Relaxed point defects in BaLaAuS3 (Pnma)

Each is one defect in a periodic cell, named by the atoms that it adds and removes. Nearby atoms may have rearranged, and its site needn't be the most stable one. Unless it was free, the lattice is the bulk crystal's, which may come from another functional.

S in place of one La atom (Au12Ba12La11S37, charge -5), loosely relaxed in r2SCAN:
72
Lattice="-12.3529 0 0 0 0 -12.773 0 -13.3379 0" pbc="T T T"
Ba -10.613 -12.225 -12.475
Ba -10.548 -7.626 -11.743
Au -4.605 -5.563 -11.661
Ba -10.552 -3.507 -11.722
Au -4.514 -9.989 -11.636
Au -4.522 -1.138 -11.632
S -7.45 -12.236 -11.491
S -1.335 -12.234 -11.477
S -7.446 -7.752 -11.468
S -7.446 -3.383 -11.471
S -1.288 -7.718 -11.344
S -1.292 -3.409 -11.336
S -10.497 -10.14 -9.97
S -10.5 -0.989 -9.954
La -7.479 -10.035 -9.691
La -7.481 -1.095 -9.69
La -1.269 -10.06 -9.634
La -7.326 -5.568 -9.629
La -1.265 -1.066 -9.627
S -10.529 -5.58 -9.479
S -4.368 -5.565 -9.354
La -1.26 -5.566 -9.407
S -4.375 -10.074 -9.333
S -4.377 -1.06 -9.329
S -7.42 -12.23 -7.765
S -1.135 -12.229 -7.825
S -7.436 -7.79 -7.791
S -7.441 -3.343 -7.791
Au -10.733 -9.593 -7.745
S -1.379 -7.866 -7.733
S -1.375 -3.263 -7.727
Au -10.75 -1.483 -7.715
Ba -4.388 -7.828 -7.16
Au -10.912 -5.541 -7.237
Ba -4.388 -3.301 -7.157
Ba -4.285 -12.233 -7.022
Au -1.412 -12.246 -5.54
S -11.044 -9.298 -5.495
Ba -8.025 -5.568 -5.494
S -11.076 -1.719 -5.459
Ba -8.149 -10.077 -5.429
Au -1.474 -7.869 -5.409
Au -1.482 -3.256 -5.404
Ba -8.145 -1.047 -5.44
S -11.08 -5.528 -4.968
S -5.099 -9.923 -4.938
S -4.95 -5.562 -4.942
S -5.099 -1.201 -4.938
S -2.58 -12.247 -3.59
S -7.938 -12.232 -3.29
S -7.894 -7.746 -3.302
S -7.903 -3.368 -3.308
La -11.023 -7.77 -3.211
La -11.022 -3.304 -3.202
S -1.832 -7.709 -3.13
S -1.843 -3.411 -3.124
La -4.919 -7.799 -3.034
La -4.924 -3.319 -3.033
La -5.129 -12.228 -2.887
S -12.014 -12.24 -2.369
Ba -1.493 -10.238 -1.339
S -11.049 -5.551 -1.325
Ba -1.498 -0.899 -1.315
S -4.694 -9.925 -1.154
S -10.784 -9.475 -1.16
S -4.804 -5.559 -1.19
S -4.703 -1.193 -1.151
S -10.771 -1.643 -1.119
Au -7.656 -12.238 -1.009
Au -7.68 -7.808 -1
Au -7.693 -3.31 -1.003
Ba -1.734 -5.56 -0.884

S in place of one La atom (Au12Ba12La11S37, charge -2, atomic moments summing to 0.7 μB), relaxed in r2SCAN:
72
Lattice="-12.3529 0 0 0 0 -12.773 0 -13.3379 0" pbc="T T T"
Ba -10.479 -12.147 -12.336
Ba -10.544 -7.682 -11.876
Ba -10.547 -3.438 -11.792
Au -4.576 -9.969 -11.663
Au -4.664 -5.528 -11.68
Au -4.572 -1.117 -11.677
S -7.424 -12.171 -11.475
S -7.456 -7.737 -11.46
S -7.445 -3.363 -11.487
S -1.211 -12.196 -11.382
S -1.283 -7.761 -11.3
S -1.306 -3.346 -11.296
S -10.418 -0.92 -10.035
S -10.472 -10.082 -9.917
La -7.446 -9.989 -9.652
La -7.407 -1.064 -9.729
S -10.585 -5.586 -9.566
La -7.414 -5.554 -9.626
La -1.289 -1.065 -9.522
S -4.33 -10.023 -9.37
La -1.147 -10.023 -9.441
La -1.285 -5.568 -9.41
S -4.41 -5.54 -9.383
S -4.332 -1.058 -9.384
Au -10.667 -1.583 -7.891
S -7.431 -12.226 -7.763
S -7.474 -7.776 -7.755
S -7.521 -3.27 -7.781
Au -10.724 -9.598 -7.676
S -1.379 -7.791 -7.653
S -1.426 -3.286 -7.663
S -1.206 -12.278 -7.622
Au -10.919 -5.51 -7.295
Ba -4.41 -7.778 -7.19
Ba -4.461 -3.301 -7.199
Ba -4.317 -12.198 -7.142
S -11.186 -2.044 -5.742
Ba -8.057 -5.55 -5.475
Ba -8.086 -1 -5.451
Ba -8.112 -10.066 -5.382
S -11.074 -9.375 -5.432
Au -1.396 -12.302 -5.297
Au -1.545 -7.823 -5.342
Au -1.584 -3.327 -5.348
S -11.12 -5.445 -5.008
S -4.998 -1.13 -4.957
S -4.976 -9.948 -4.943
S -4.983 -5.518 -4.935
S -11.239 -0.407 -4.579
S -7.754 -12.25 -3.273
La -11.119 -7.753 -3.267
S -7.959 -7.743 -3.279
S -8.017 -3.272 -3.306
S -2.043 -12.209 -3.092
S -1.874 -7.718 -3.057
La -11.116 -3.252 -3.138
S -1.854 -3.333 -3.054
La -4.906 -12.2 -3.031
La -4.941 -7.761 -3.037
La -4.971 -3.311 -3.035
S -11.106 -5.49 -1.375
S -11.071 -9.68 -1.29
S -4.81 -9.931 -1.186
S -4.862 -5.523 -1.209
S -4.812 -1.143 -1.194
S -11.061 -1.384 -1.122
Au -7.501 -12.211 -0.999
Au -7.668 -7.764 -0.989
Au -7.718 -3.288 -1.012
Ba -1.707 -10 -0.937
Ba -1.709 -1.052 -0.934
Ba -1.805 -5.548 -0.828

S in place of one La atom (Au12Ba12La11S37, charge -4, atomic moments summing to 0.6 μB), loosely relaxed in r2SCAN:
72
Lattice="-12.3529 0 0 0 0 -12.773 0 -13.3379 0" pbc="T T T"
Ba -10.602 -12.224 -12.437
Ba -10.535 -7.633 -11.792
Ba -10.543 -3.501 -11.758
Au -4.525 -9.978 -11.669
Au -4.607 -5.561 -11.676
Au -4.552 -1.148 -11.662
S -7.476 -12.229 -11.487
S -7.439 -7.742 -11.473
S -7.442 -3.387 -11.474
S -1.295 -12.237 -11.43
S -1.277 -7.743 -11.36
S -1.285 -3.385 -11.347
S -10.505 -10.125 -9.975
S -10.504 -0.997 -9.964
La -7.491 -10.021 -9.695
La -7.492 -1.099 -9.697
La -1.247 -10.042 -9.593
La -7.328 -5.565 -9.617
La -1.231 -1.082 -9.568
S -10.539 -5.585 -9.506
S -4.373 -10.036 -9.37
S -4.365 -5.563 -9.37
La -1.261 -5.568 -9.427
S -4.369 -1.091 -9.366
S -7.452 -12.227 -7.781
S -1.224 -12.223 -7.773
S -7.441 -7.795 -7.784
S -7.445 -3.33 -7.786
Au -10.733 -9.602 -7.741
S -1.375 -7.841 -7.716
S -1.37 -3.293 -7.709
Au -10.742 -1.474 -7.719
Au -10.914 -5.541 -7.256
Ba -4.39 -7.819 -7.17
Ba -4.39 -3.304 -7.17
Ba -4.352 -12.23 -7.147
Au -1.53 -12.24 -5.498
S -11.036 -9.329 -5.488
Ba -8.034 -5.562 -5.499
S -11.062 -1.688 -5.463
Ba -8.123 -10.073 -5.433
Au -1.48 -7.871 -5.393
Au -1.491 -3.263 -5.388
Ba -8.118 -1.043 -5.442
S -11.091 -5.522 -4.981
S -5.036 -9.975 -4.944
S -4.951 -5.558 -4.949
S -5.033 -1.147 -4.942
S -2.347 -12.233 -3.375
S -7.884 -12.227 -3.286
S -7.888 -7.753 -3.305
S -7.903 -3.352 -3.31
La -11.026 -7.774 -3.225
La -11.042 -3.278 -3.22
La -4.903 -7.797 -3.052
S -1.823 -7.742 -3.109
S -1.841 -3.389 -3.106
La -4.925 -3.324 -3.046
La -5.071 -12.229 -2.947
S -12.219 -12.331 -2.498
S -11.049 -5.541 -1.349
Ba -1.51 -10.158 -1.175
S -4.693 -9.94 -1.188
S -10.818 -9.549 -1.188
S -4.801 -5.561 -1.207
S -4.737 -1.18 -1.181
S -10.795 -1.574 -1.129
Ba -1.556 -1.017 -1.122
Au -7.611 -12.23 -1.008
Au -7.652 -7.789 -1.005
Au -7.671 -3.316 -1.007
Ba -1.733 -5.567 -0.89

S in place of one Au atom (Au11Ba12La12S37, charge +1), loosely relaxed in r2SCAN:
72
Lattice="-12.3529 0 0 0 0 -12.773 0 -13.3379 0" pbc="T T T"
Ba -10.548 -12.155 -11.903
Ba -10.588 -7.777 -11.926
Ba -10.553 -3.313 -11.941
Au -4.568 -10 -11.67
Au -4.646 -5.556 -11.697
Au -4.645 -1.112 -11.711
S -7.5 -12.203 -11.578
S -7.541 -7.828 -11.572
S -7.478 -3.342 -11.569
S -1.256 -3.363 -11.359
S -1.201 -12.174 -11.278
S -1.23 -7.858 -11.266
La -7.167 -10.005 -9.754
S -10.509 -5.556 -9.765
S -10.532 -1.076 -9.771
La -7.405 -1.122 -9.758
La -7.381 -5.558 -9.745
La -1.285 -1.162 -9.488
S -4.251 -10.008 -9.375
S -4.333 -5.57 -9.413
La -1.229 -5.57 -9.445
S -4.371 -1.117 -9.424
La -1.193 -10.04 -9.254
S -10.408 -9.831 -9.191
S -7.444 -12.224 -7.892
S -7.378 -7.788 -7.872
S -7.427 -3.333 -7.864
S -1.459 -12.436 -7.59
S -1.282 -7.742 -7.582
S -1.302 -3.35 -7.623
S -11.165 -10.782 -7.491
Au -10.814 -5.51 -7.479
Au -10.836 -1.092 -7.484
Ba -4.439 -12.254 -7.189
Ba -4.353 -7.751 -7.181
Ba -4.377 -3.333 -7.215
Ba -7.968 -10.004 -5.654
Ba -7.969 -5.552 -5.576
Ba -7.989 -1.115 -5.573
S -11.048 -9.887 -5.546
Au -1.559 -12.346 -5.295
Au -1.509 -7.775 -5.292
Au -1.529 -3.34 -5.32
S -11.045 -5.5 -5.18
S -11.059 -1.084 -5.181
S -4.944 -9.996 -4.92
S -4.929 -5.559 -4.91
S -4.946 -1.099 -4.911
La -11.141 -12.227 -3.369
S -8.05 -12.182 -3.398
S -8.062 -7.809 -3.396
La -11.155 -7.689 -3.364
S -8.032 -3.324 -3.374
La -11.128 -3.298 -3.344
La -4.982 -12.209 -3.023
S -1.806 -12.204 -3.014
La -4.992 -7.78 -3.022
S -1.824 -7.783 -3.014
La -4.967 -3.329 -3.04
S -1.813 -3.326 -3.027
S -11.073 -9.973 -1.543
S -11.097 -5.587 -1.455
S -11.083 -1.018 -1.45
S -4.854 -9.993 -1.186
S -4.896 -5.553 -1.217
S -4.874 -1.098 -1.231
Au -7.745 -12.189 -1.105
Au -7.765 -7.835 -1.103
Au -7.726 -3.332 -1.089
Ba -1.771 -9.998 -0.82
Ba -1.818 -5.573 -0.837
Ba -1.801 -1.092 -0.843

S in place of one Au atom (Au11Ba12La12S37, charge +3), loosely relaxed in r2SCAN:
72
Lattice="-12.3529 0 0 0 0 -12.773 0 -13.3379 0" pbc="T T T"
Ba -10.545 -12.259 -11.994
Ba -10.605 -7.844 -11.885
Ba -10.522 -3.336 -11.91
Au -4.563 -10.02 -11.671
Au -4.63 -1.133 -11.676
S -7.518 -12.173 -11.569
Au -4.592 -5.644 -11.639
S -7.445 -3.363 -11.554
S -7.554 -7.852 -11.545
S -1.211 -12.247 -11.408
S -1.276 -7.83 -11.325
S -1.238 -3.333 -11.334
La -7.34 -5.568 -9.758
S -10.497 -1.052 -9.764
La -7.346 -1.123 -9.761
La -7.192 -10.028 -9.738
S -10.533 -5.595 -9.745
La -1.521 -10.144 -9.63
La -1.228 -5.483 -9.538
S -4.365 -10.005 -9.353
S -4.253 -5.678 -9.352
S -4.297 -1.11 -9.394
La -1.192 -1.12 -9.413
S -10.834 -9.862 -9.029
S -7.418 -12.216 -7.873
S -7.402 -3.362 -7.882
S -7.399 -7.833 -7.838
S -1.295 -12.162 -7.664
S -1.274 -3.385 -7.637
S -0.972 -7.955 -7.543
Au -10.834 -5.475 -7.462
Au -10.807 -1.137 -7.486
S -11.144 -8.632 -7.435
Ba -4.359 -3.365 -7.203
Ba -4.368 -12.303 -7.132
Ba -4.366 -7.8 -7.091
S -11.095 -9.685 -5.699
Ba -7.922 -10.054 -5.594
Ba -7.957 -5.56 -5.58
Ba -7.971 -1.157 -5.576
Au -1.458 -12.232 -5.367
Au -1.486 -7.796 -5.313
Au -1.508 -3.361 -5.34
S -11.047 -5.59 -5.161
S -11.053 -1.162 -5.194
S -4.923 -10.027 -4.877
S -4.929 -5.605 -4.885
S -4.936 -1.149 -4.888
S -8.079 -12.23 -3.388
S -8.04 -7.824 -3.371
S -8.038 -3.366 -3.358
La -11.154 -12.389 -3.345
La -11.137 -3.366 -3.348
La -11.012 -7.682 -3.245
S -1.777 -12.297 -3.09
S -1.827 -7.739 -3.069
S -1.813 -3.366 -3.057
La -5.011 -12.285 -3.001
La -5.031 -7.794 -2.966
La -4.998 -3.366 -3.006
S -11.053 -10.049 -1.586
S -11.093 -1.094 -1.453
S -11.076 -5.59 -1.387
S -4.838 -10.047 -1.177
S -4.895 -5.589 -1.153
S -4.912 -1.139 -1.191
Au -7.748 -12.168 -1.1
Au -7.788 -7.844 -1.071
Au -7.716 -3.364 -1.073
Ba -1.751 -10.029 -0.981
Ba -1.81 -5.549 -0.859
Ba -1.836 -1.16 -0.871

S in place of one Au atom (Au11Ba12La12S37, charge -1), loosely relaxed in r2SCAN:
72
Lattice="-12.3529 0 0 0 0 -12.773 0 -13.3379 0" pbc="T T T"
Ba -10.513 -12.266 -11.994
Ba -10.516 -7.751 -11.986
Ba -10.558 -3.339 -11.942
Au -4.742 -10.012 -11.762
Au -4.668 -5.576 -11.741
Au -4.668 -1.105 -11.742
S -7.432 -12.307 -11.605
S -7.435 -7.714 -11.6
S -7.487 -3.342 -11.568
S -1.249 -3.339 -11.307
S -1.164 -12.208 -11.199
S -1.163 -7.81 -11.195
S -10.306 -10.013 -10.004
La -7.432 -10.012 -9.793
S -10.511 -1.124 -9.752
La -7.412 -5.561 -9.727
S -10.51 -5.545 -9.748
La -7.416 -1.117 -9.731
S -4.488 -10.014 -9.477
S -4.343 -5.55 -9.457
S -4.347 -1.135 -9.458
La -1.208 -5.566 -9.417
La -1.209 -1.111 -9.418
La -0.612 -10.008 -9.084
S -7.458 -12.271 -7.868
S -7.456 -7.749 -7.869
S -7.438 -3.338 -7.838
S -1.306 -3.338 -7.573
S -1.344 -12.327 -7.522
S -1.345 -7.689 -7.522
Au -10.811 -5.568 -7.462
Au -10.81 -1.11 -7.466
Ba -4.412 -12.189 -7.319
Ba -4.411 -7.832 -7.321
Ba -4.384 -3.341 -7.26
S -10.802 -10.006 -7.164
Ba -8.141 -10.007 -5.647
Ba -7.97 -5.572 -5.561
Ba -7.971 -1.107 -5.56
Au -1.569 -3.339 -5.279
Au -1.583 -12.258 -5.233
Au -1.579 -7.765 -5.232
S -11.05 -5.582 -5.166
S -11.05 -1.109 -5.17
S -11.293 -9.999 -5.097
S -4.994 -10.008 -5.009
S -4.912 -5.561 -4.975
S -4.912 -1.118 -4.976
S -8.06 -12.204 -3.403
S -8.055 -7.808 -3.399
La -11.16 -3.343 -3.373
S -8.019 -3.339 -3.377
La -11.166 -12.257 -3.32
La -11.157 -7.758 -3.303
La -4.929 -12.213 -3.111
La -4.923 -7.802 -3.112
La -4.945 -3.339 -3.074
S -1.858 -3.342 -2.985
S -1.872 -12.201 -2.941
S -1.87 -7.818 -2.94
S -11.144 -10.012 -1.488
S -11.136 -5.522 -1.467
S -11.138 -1.155 -1.474
S -4.871 -10.006 -1.293
S -4.88 -5.575 -1.272
S -4.88 -1.101 -1.273
Au -7.707 -12.258 -1.126
Au -7.708 -7.757 -1.121
Au -7.72 -3.341 -1.091
Ba -1.82 -5.585 -0.776
Ba -1.82 -1.097 -0.778
Ba -1.816 -10.008 -0.638

S in place of one Au atom (Au11Ba12La12S37, charge +2, atomic moments summing to 0.7 μB), loosely relaxed in r2SCAN:
72
Lattice="-12.3529 0 0 0 0 -12.773 0 -13.3379 0" pbc="T T T"
Ba -10.566 -12.151 -11.898
Ba -10.567 -7.785 -11.947
Ba -10.545 -3.325 -11.914
Au -4.589 -9.979 -11.683
Au -4.647 -5.563 -11.686
Au -4.642 -1.084 -11.683
S -7.523 -12.162 -11.567
S -7.532 -7.838 -11.573
S -7.465 -3.335 -11.563
S -1.231 -12.159 -11.306
S -1.22 -7.838 -11.31
S -1.255 -3.343 -11.324
S -10.502 -5.598 -9.764
La -7.368 -5.558 -9.753
S -10.523 -1.06 -9.758
La -7.373 -1.108 -9.763
La -7.181 -9.986 -9.734
La -1.257 -1.138 -9.472
S -4.345 -9.988 -9.374
La -1.422 -9.983 -9.427
S -4.321 -5.575 -9.401
La -1.213 -5.557 -9.426
S -4.335 -1.076 -9.395
S -10.593 -9.916 -9.064
S -7.41 -12.2 -7.867
S -7.409 -7.784 -7.862
S -7.424 -3.326 -7.879
S -1.33 -12.236 -7.603
S -1.277 -7.805 -7.623
S -1.297 -3.324 -7.622
Au -10.818 -5.531 -7.483
Au -10.836 -1.141 -7.475
S -10.791 -11.116 -7.431
Ba -4.398 -12.24 -7.16
Ba -4.365 -7.732 -7.161
Ba -4.379 -3.326 -7.207
S -11.114 -10.105 -5.694
Ba -7.935 -9.97 -5.61
Ba -7.973 -5.529 -5.579
Ba -7.969 -1.117 -5.577
Au -1.546 -12.27 -5.315
Au -1.483 -7.781 -5.33
Au -1.531 -3.329 -5.322
S -11.055 -5.514 -5.187
S -11.061 -1.095 -5.175
S -4.933 -9.983 -4.916
S -4.934 -5.552 -4.909
S -4.934 -1.093 -4.909
S -8.049 -12.174 -3.394
S -8.077 -7.789 -3.398
S -8.046 -3.32 -3.37
La -11.104 -12.299 -3.305
La -11.163 -7.644 -3.334
La -11.147 -3.308 -3.346
S -1.812 -7.748 -3.055
La -4.998 -12.214 -3.02
S -1.814 -12.238 -3.041
La -5.007 -7.759 -3.021
La -4.997 -3.322 -3.035
S -1.827 -3.329 -3.031
S -11.076 -9.971 -1.573
S -11.103 -5.588 -1.447
S -11.093 -1.057 -1.418
S -4.854 -9.98 -1.195
S -4.906 -5.554 -1.205
S -4.895 -1.088 -1.203
Au -7.756 -12.161 -1.097
Au -7.757 -7.833 -1.105
Au -7.724 -3.323 -1.084
Ba -1.775 -9.989 -0.906
Ba -1.829 -5.553 -0.832
Ba -1.816 -1.104 -0.834

Ba in place of one S atom (Au12Ba13La12S35, charge +2), loosely relaxed in r2SCAN:
72
Lattice="-12.3529 0 0 0 0 -12.773 0 -13.3379 0" pbc="T T T"
Ba -10.508 -7.65 -12.084
Ba -10.572 -12.182 -11.913
Ba -10.562 -3.286 -11.889
Au -4.585 -9.997 -11.692
Au -4.586 -5.546 -11.655
Au -4.61 -1.083 -11.667
S -7.513 -12.227 -11.511
S -7.456 -7.766 -11.527
S -7.479 -3.323 -11.517
S -1.282 -12.193 -11.391
S -1.207 -7.747 -11.392
S -1.276 -3.35 -11.325
La -7.289 -9.955 -9.773
S -10.497 -5.582 -9.741
La -7.356 -5.549 -9.717
La -7.372 -1.135 -9.738
La -1.616 -9.94 -9.632
S -10.645 -1.056 -9.602
La -1.397 -1.107 -9.572
Au -10.54 -9.669 -9.543
S -4.436 -10.012 -9.377
S -4.288 -5.557 -9.369
La -1.164 -5.595 -9.439
S -4.4 -1.062 -9.366
S -7.579 -12.186 -7.795
S -7.428 -7.811 -7.842
S -7.407 -3.314 -7.829
S -1.451 -12.135 -7.719
S -1.259 -7.898 -7.698
S -1.21 -3.272 -7.597
Au -10.796 -5.402 -7.46
Ba -10.766 -12.084 -7.419
Au -11.354 -2.007 -7.449
Ba -4.349 -3.33 -7.187
Ba -4.459 -12.229 -7.111
Ba -4.351 -7.731 -7.148
Ba -7.955 -5.541 -5.538
Ba -7.901 -1.185 -5.49
Au -1.513 -12.149 -5.393
Ba -7.884 -9.906 -5.448
Au -1.456 -7.84 -5.401
Au -1.537 -3.343 -5.31
S -11.033 -5.49 -5.167
S -10.958 -1.053 -5.216
S -10.915 -10.058 -5.089
S -4.856 -9.986 -4.887
S -4.897 -5.523 -4.912
S -4.875 -1.106 -4.893
La -11.116 -7.795 -3.412
S -7.931 -12.238 -3.338
S -7.954 -7.708 -3.324
La -11.102 -3.289 -3.331
S -7.989 -3.344 -3.321
La -11.016 -12.178 -3.247
S -1.743 -12.225 -3.102
S -1.771 -7.743 -3.117
La -4.943 -12.219 -3.001
La -4.927 -7.732 -3.021
La -4.952 -3.331 -2.988
S -1.817 -3.319 -3.037
S -11.06 -5.505 -1.485
S -11.024 -9.962 -1.388
S -11.043 -1.089 -1.383
S -4.818 -9.974 -1.2
S -4.849 -5.549 -1.173
S -4.846 -1.088 -1.182
Au -7.705 -12.239 -1.041
Ba -1.731 -9.973 -0.97
Au -7.64 -7.747 -1.049
Au -7.709 -3.337 -1.037
Ba -1.764 -5.539 -0.886
Ba -1.765 -1.091 -0.912

Ba in place of one S atom (Au12Ba13La12S35, charge +4), loosely relaxed in r2SCAN:
72
Lattice="-12.3529 0 0 0 0 -12.773 0 -13.3379 0" pbc="T T T"
Ba -10.555 -12.375 -12.101
Ba -10.491 -7.696 -12.1
Ba -10.513 -3.33 -11.955
Au -4.506 -10.022 -11.699
Au -4.558 -5.569 -11.66
Au -4.586 -1.092 -11.69
S -7.465 -7.781 -11.574
S -7.435 -3.317 -11.576
S -7.571 -12.148 -11.546
S -1.188 -12.126 -11.396
S -1.142 -7.782 -11.38
S -1.233 -3.297 -11.382
La -7.109 -9.936 -9.84
S -10.48 -5.595 -9.799
La -7.336 -5.535 -9.778
La -7.333 -1.131 -9.807
La -1.652 -9.942 -9.662
S -10.576 -1.072 -9.69
La -1.151 -5.486 -9.552
La -1.39 -1.087 -9.61
S -4.38 -10.028 -9.369
S -4.214 -5.591 -9.382
S -4.355 -1.044 -9.393
S -7.538 -12.142 -7.877
S -7.453 -7.831 -7.919
S -7.391 -3.305 -7.895
S -1.389 -12.105 -7.765
S -1.329 -7.741 -7.672
S -1.205 -3.269 -7.627
Au -11.355 -2.117 -7.598
Ba -10.687 -12.22 -7.513
Au -10.794 -5.453 -7.521
Ba -4.345 -3.341 -7.217
Ba -4.409 -12.269 -7.099
Ba -4.434 -7.729 -7.146
Au -12.089 -9.091 -6.692
Ba -7.945 -5.545 -5.597
Ba -7.742 -9.909 -5.508
Ba -7.854 -1.202 -5.521
Au -1.448 -12.155 -5.442
Au -1.628 -7.465 -5.329
Au -1.545 -3.359 -5.342
S -10.925 -1.102 -5.332
S -10.749 -10.13 -5.173
S -11.039 -5.59 -5.231
S -4.766 -10.001 -4.882
S -4.895 -5.547 -4.928
S -4.846 -1.121 -4.896
S -7.935 -12.227 -3.384
La -11.034 -7.774 -3.377
S -7.972 -7.723 -3.373
La -11.119 -3.353 -3.431
S -8.009 -3.373 -3.372
La -11.013 -12.31 -3.306
S -1.671 -12.246 -3.156
S -1.786 -7.681 -3.062
S -1.809 -3.351 -3.069
La -4.948 -12.241 -3.008
La -4.898 -7.732 -3.007
La -4.967 -3.353 -3.004
S -10.975 -10.03 -1.459
S -11.045 -5.561 -1.511
S -11.056 -1.17 -1.483
S -4.781 -10.003 -1.193
S -4.859 -5.555 -1.171
S -4.858 -1.104 -1.197
Au -7.703 -12.143 -1.086
Au -7.653 -7.766 -1.098
Au -7.696 -3.348 -1.092
Ba -1.679 -9.986 -1.031
Ba -1.785 -1.1 -0.971
Ba -1.769 -5.515 -0.878

Ba in place of one S atom (Au12Ba13La12S35, charge +3, atomic moments summing to 0.3 μB), loosely relaxed in r2SCAN:
72
Lattice="-12.3529 0 0 0 0 -12.773 0 -13.3379 0" pbc="T T T"
Ba -10.546 -12.28 -12.026
Ba -10.503 -7.783 -12.002
Ba -10.517 -3.329 -11.964
Au -4.509 -10.016 -11.693
Au -4.566 -5.556 -11.672
Au -4.589 -1.094 -11.699
S -7.523 -12.193 -11.559
S -7.448 -7.76 -11.574
S -7.441 -3.329 -11.572
S -1.227 -12.16 -11.403
S -1.188 -7.757 -11.387
S -1.237 -3.302 -11.402
La -7.147 -9.949 -9.844
S -10.49 -5.571 -9.791
La -7.346 -5.541 -9.759
La -7.346 -1.138 -9.801
S -10.57 -1.096 -9.699
La -1.525 -9.95 -9.62
La -1.172 -5.489 -9.56
La -1.399 -1.093 -9.618
S -4.343 -10.015 -9.372
S -4.238 -5.57 -9.391
S -4.368 -1.064 -9.4
S -7.525 -12.168 -7.868
S -7.428 -7.82 -7.911
S -7.393 -3.309 -7.88
S -1.419 -12.191 -7.746
S -1.325 -7.69 -7.675
Ba -10.69 -12.16 -7.595
S -1.204 -3.265 -7.628
Au -11.351 -2.091 -7.592
Au -10.797 -5.448 -7.51
Ba -4.413 -7.732 -7.158
Ba -4.345 -3.339 -7.213
Ba -4.422 -12.257 -7.124
Au -11.986 -9.053 -6.831
Ba -7.949 -5.552 -5.588
Ba -7.77 -9.909 -5.524
Ba -7.867 -1.192 -5.528
Au -1.463 -12.207 -5.425
Au -1.568 -7.539 -5.33
Au -1.539 -3.348 -5.341
S -10.934 -1.092 -5.324
S -10.782 -10.11 -5.182
S -11.037 -5.565 -5.216
S -4.786 -9.997 -4.895
S -4.898 -5.547 -4.926
S -4.851 -1.113 -4.906
S -7.937 -12.224 -3.392
La -11.065 -7.786 -3.377
S -7.978 -7.734 -3.371
S -8.001 -3.365 -3.371
La -11.106 -3.342 -3.402
La -11.03 -12.292 -3.321
S -1.693 -12.229 -3.137
S -1.799 -7.715 -3.06
S -1.807 -3.343 -3.069
La -4.947 -12.23 -3.017
La -4.903 -7.743 -3.008
La -4.953 -3.344 -3.017
S -10.992 -10.025 -1.471
S -11.04 -5.584 -1.482
S -11.046 -1.131 -1.457
S -4.788 -10.003 -1.193
S -4.852 -5.546 -1.186
S -4.846 -1.101 -1.21
Au -7.694 -12.183 -1.093
Au -7.668 -7.755 -1.094
Au -7.692 -3.352 -1.09
Ba -1.69 -9.989 -0.983
Ba -1.773 -1.095 -0.964
Ba -1.763 -5.526 -0.891

Ba in place of one La atom (Au12Ba13La11S36, charge -1), relaxed in r2SCAN:
72
Lattice="-12.3529 0 0 0 0 -12.773 0 -13.3379 0" pbc="T T T"
Ba -10.552 -12.228 -12.059
Ba -10.553 -7.752 -11.902
Ba -10.551 -3.366 -11.902
Au -4.648 -9.993 -11.708
Au -4.645 -5.559 -11.704
Au -4.652 -1.128 -11.708
S -7.486 -12.232 -11.554
S -7.473 -7.768 -11.522
S -7.472 -3.355 -11.525
S -1.252 -12.229 -11.311
S -1.268 -7.78 -11.289
S -1.267 -3.341 -11.29
S -10.511 -10.054 -9.824
S -10.512 -1.063 -9.826
La -7.425 -10.014 -9.733
S -10.526 -5.558 -9.677
La -7.391 -5.557 -9.703
La -7.429 -1.113 -9.737
S -4.352 -10.007 -9.422
La -1.198 -10.014 -9.419
S -4.354 -5.563 -9.415
La -1.217 -5.559 -9.412
S -4.352 -1.117 -9.423
La -1.199 -1.106 -9.42
S -7.471 -12.234 -7.833
S -7.431 -7.787 -7.836
S -7.432 -3.33 -7.832
S -1.324 -12.229 -7.579
Au -10.765 -9.816 -7.553
S -1.324 -7.788 -7.611
S -1.325 -3.329 -7.611
Au -10.765 -1.301 -7.554
Au -10.846 -5.558 -7.396
Ba -4.415 -12.229 -7.253
Ba -4.376 -7.785 -7.228
Ba -4.378 -3.338 -7.229
Ba -7.961 -9.991 -5.53
Ba -7.999 -5.558 -5.539
Ba -7.963 -1.128 -5.526
Au -1.662 -12.235 -5.294
S -11.012 -9.696 -5.279
Au -1.542 -7.8 -5.307
Au -1.544 -3.325 -5.308
S -11.014 -1.423 -5.28
S -11.069 -5.561 -5.102
S -4.901 -9.982 -4.961
S -4.935 -5.56 -4.952
S -4.903 -1.137 -4.963
Ba -11.132 -12.229 -3.489
S -7.859 -12.226 -3.384
La -11.095 -7.772 -3.273
S -7.965 -7.764 -3.335
La -11.098 -3.347 -3.277
S -7.967 -3.349 -3.337
La -4.929 -12.229 -3.058
La -4.925 -7.778 -3.057
La -4.926 -3.339 -3.058
S -1.987 -12.233 -3.007
S -1.839 -7.77 -3.017
S -1.84 -3.355 -3.018
S -11.117 -9.885 -1.36
S -11.103 -5.558 -1.394
S -11.121 -1.236 -1.36
S -4.879 -9.981 -1.231
S -4.862 -5.557 -1.23
S -4.882 -1.136 -1.231
Au -7.655 -12.226 -1.085
Au -7.69 -7.769 -1.047
Au -7.691 -3.346 -1.049
Ba -1.794 -9.997 -0.829
Ba -1.8 -5.561 -0.813
Ba -1.798 -1.126 -0.829
